Relaxed point defects in PtSnGe (F-43m)

Each is one defect in a periodic cell, named by the atoms that it adds and removes. Nearby atoms may have rearranged, and its site needn't be the most stable one. Unless it was free, the lattice is the bulk crystal's, which may come from another functional.

One interstitial H atom (Ge16HPt16Sn16), relaxed in r2SCAN with the lattice free:
49
Lattice="6.2675 6.2698 -6.2894 6.2467 6.2486 6.251 6.3273 -6.3482 6.2708" pbc="T T T"
Sn 4.725 4.722 -4.736
Pt 6.294 3.131 -3.166
Ge 4.72 4.717 -1.656
Ge 1.599 1.595 -1.573
Sn 4.74 1.567 -1.584
Sn 7.866 4.689 -1.582
Ge 7.834 7.832 -1.595
Pt 3.166 3.162 -0.058
Pt 6.297 6.295 -0.058
Pt 9.386 9.385 -0.08
Pt 6.29 -0.001 -0.002
Pt 9.443 3.106 -0.041
Pt 0.159 0.154 0.129
Ge 4.746 1.547 1.528
Ge 11.047 1.531 1.542
Sn 4.73 4.728 1.475
Ge 7.856 4.675 1.52
Sn 11.003 4.673 1.546
Ge 10.977 7.808 1.515
Ge 1.614 -1.553 1.56
Sn 4.755 -1.596 1.565
Sn 7.896 1.547 1.562
Sn 7.847 7.845 1.562
Sn 1.682 1.678 1.664
Pt 6.323 -3.178 3.115
Pt 9.46 -0.058 3.104
Pt 3.183 -0.043 3.136
Pt 6.256 3.103 3.093
Pt 12.556 3.101 3.117
Pt 9.42 6.24 3.096
Ge 4.427 4.423 4.39
Ge 14.121 7.791 4.638
Sn 4.769 -4.757 4.709
Ge 4.752 -1.647 4.683
Sn 7.898 -1.612 4.688
Sn 4.749 1.478 4.716
Ge 7.873 1.523 4.656
Sn 11.018 1.516 4.689
Sn 7.842 4.686 4.69
Ge 10.952 4.669 4.663
Sn 14.077 4.667 4.698
H 5.405 5.402 5.344
Pt 9.435 3.092 6.23
Pt 6.329 -0.061 6.268
Ge 7.878 -1.605 7.798
Sn 7.878 1.544 7.833
Ge 11.005 1.505 7.791
Ge 14.137 4.626 7.786
Pt 9.433 -0.095 9.364
